Relaxed surfaces of CsMgBr3 (Pm-3m)

Miller indices refer to the conventional cell with roughly a = 5.4 Å. A slab's termination, or an adsorbate's site, needn't be the most stable one. Unless it was free, the lattice is the bulk crystal's, which may come from another functional.

A (211) slab (18 Br, 6 Cs and 6 Mg atoms), relaxed in r2SCAN:
30
Lattice="7.6236 0 0 0 9.3369 0 0 0 29.5844" pbc="T T F"
Br 3.999 7.455 7.656
Cs 3.934 1.449 9.198
Br 0.124 1.408 9.389
Mg 3.933 6.138 9.657
Br 5.862 4.631 10.223
Br 1.962 4.665 10.159
Mg 0.13 2.982 11.356
Cs 0.114 7.811 11.481
Br 3.925 7.855 11.547
Br 2.078 1.607 12.657
Br 5.824 1.582 12.674
Br 0.134 4.698 13.541
Cs 3.944 4.65 13.696
Mg 3.939 0.075 13.805
Br 2.021 7.794 14.789
Br 5.833 7.767 14.795
Mg 0.127 6.15 15.78
Cs 0.132 1.574 15.889
Br 3.945 1.526 16.044
Br 2.012 4.643 16.91
Br 5.89 4.618 16.927
Br 0.114 7.707 18.038
Cs 3.926 7.751 18.103
Mg 3.942 3.243 18.228
Br 2.05 1.593 19.362
Br 5.774 1.559 19.426
Mg 0.121 0.087 19.928
Br 3.936 4.817 20.195
Cs 0.123 4.775 20.386
Br 0.187 8.107 21.929

A (211) slab (18 Br, 6 Cs and 6 Mg atoms), relaxed in r2SCAN with the first 10 atoms held:
30
Lattice="7.6236 0 0 0 9.3369 0 0 0 28.484" pbc="T T F"
Cs 0 1.556 12.591
Br 3.812 1.556 12.591
Mg 0 6.225 12.591
Br 1.906 4.668 13.692
Br 5.718 4.668 13.692
Mg 3.812 3.112 14.792
Br 0 7.781 14.792
Cs 3.812 7.781 14.792
Br 1.906 1.556 15.893
Br 5.718 1.556 15.893
Cs 0 7.999 8.146
Br 3.812 7.774 8.217
Br 2.077 1.655 8.779
Br 5.547 1.655 8.779
Mg 0 2.8 9.04
Br 0 4.987 10.024
Mg 3.812 9.191 10.464
Cs 3.812 4.79 10.699
Br 1.802 7.869 11.334
Br 5.822 7.869 11.334
Br 3.812 4.725 16.802
Mg 0 0.06 17.544
Cs 0 4.709 17.472
Br 2.02 7.879 18.032
Br 5.604 7.879 18.032
Mg 3.812 6.097 19.17
Br 0 1.661 19.379
Cs 3.812 1.876 19.605
Br 1.976 4.98 20.377
Br 5.647 4.98 20.377

A (210) slab (36 Br, 12 Cs and 12 Mg atoms), relaxed in r2SCAN:
60
Lattice="10.7814 0 0 0 12.0539 0 0 0 30.8447" pbc="T T F"
Br 0.186 4.476 8.128
Cs 2.793 10.829 8.341
Br 3.473 2.525 8.488
Br 7.771 2.698 8.816
Br 0.135 8.552 9.39
Br 5.251 8.309 9.454
Mg 10.26 2.649 9.555
Mg 5.504 2.241 9.765
Br 0.039 0.299 10.164
Cs 8.216 6.267 10.313
Cs 2.585 5.992 10.475
Br 5.459 11.958 10.617
Mg 5.405 9.471 11.712
Mg 10.765 9.509 11.713
Br 5.426 3.769 11.773
Br 8.105 9.639 11.811
Br 10.644 3.641 11.897
Br 2.668 9.747 11.88
Cs 2.646 1.217 12.968
Br -0.001 7.208 13.046
Cs 8.061 1.161 13.055
Br 5.352 7.219 13.131
Br 10.723 10.937 14.065
Br 2.67 4.781 14.18
Br 5.408 10.841 14.18
Br 8.041 4.834 14.292
Mg 5.367 4.861 14.326
Mg 10.73 4.871 14.321
Br 5.356 2.395 15.361
Cs 2.678 8.438 15.434
Cs 8.068 8.438 15.411
Br 10.746 2.427 15.484
Mg 5.339 12.005 16.524
Mg 10.758 12.015 16.519
Br 2.651 12.041 16.553
Br 8.061 0.04 16.665
Br 0.017 6.034 16.665
Br 5.333 5.939 16.78
Br 10.743 9.656 17.714
Cs 2.671 3.661 17.79
Br 5.39 9.668 17.799
Cs 8.037 3.604 17.877
Br 5.253 1.18 18.948
Br 8.058 7.128 18.965
Br 2.714 7.237 19.034
Br 0.035 1.053 19.071
Mg 0.014 7.404 19.133
Mg 5.374 7.366 19.132
Br 0.068 4.918 20.227
Cs 7.976 10.883 20.37
Cs 2.825 10.608 20.532
Br 5.43 4.523 20.681
Mg 0.113 2.581 21.079
Mg 4.869 2.173 21.29
Br 10.642 8.566 21.39
Br 5.526 8.323 21.455
Br 2.381 2.124 22.029
Br 8.864 2.297 22.357
Cs 8.184 6.046 22.504
Br 5.577 0.346 22.716

A (100) slab (9 Br, 3 Cs and 3 Mg atoms), relaxed in r2SCAN with the first 5 atoms held:
15
Lattice="5.3907 0 0 0 5.3907 0 0 0 29.8567" pbc="T T F"
Mg 0 0 13.581
Br 2.695 0 13.581
Br 0 2.695 13.581
Br 0 0 16.276
Cs 2.695 2.695 16.276
Br 2.695 0 8.014
Br 0 2.695 8.014
Mg 0 0 8.324
Cs 2.695 2.695 10.719
Br 0 0 10.891
Br 2.695 0 18.941
Br 0 2.695 18.941
Mg 0 0 19.046
Cs 2.695 2.695 21.442
Br 0 0 21.67

A (110) slab (12 Br, 4 Cs and 4 Mg atoms), relaxed in r2SCAN:
20
Lattice="5.3907 0 0 0 7.6236 0 0 0 31.6271" pbc="T T F"
Br 0 5.573 8.324
Cs 2.695 7.411 9.949
Br 2.695 3.613 10.131
Mg 0 4.036 10.254
Br 0 1.794 11.759
Br 0 5.695 12.224
Br 2.695 0.082 13.895
Mg 0 0.154 13.9
Cs 2.695 3.859 13.916
Br 0 2.094 15.688
Br 0 5.905 15.939
Cs 2.695 0.047 17.711
Br 2.695 3.894 17.732
Mg 0 3.966 17.727
Br 0 1.883 19.403
Br 0 5.606 19.869
Mg 0 0.224 21.373
Br 2.695 7.425 21.497
Cs 2.695 3.599 21.678
Br 0 1.762 23.303
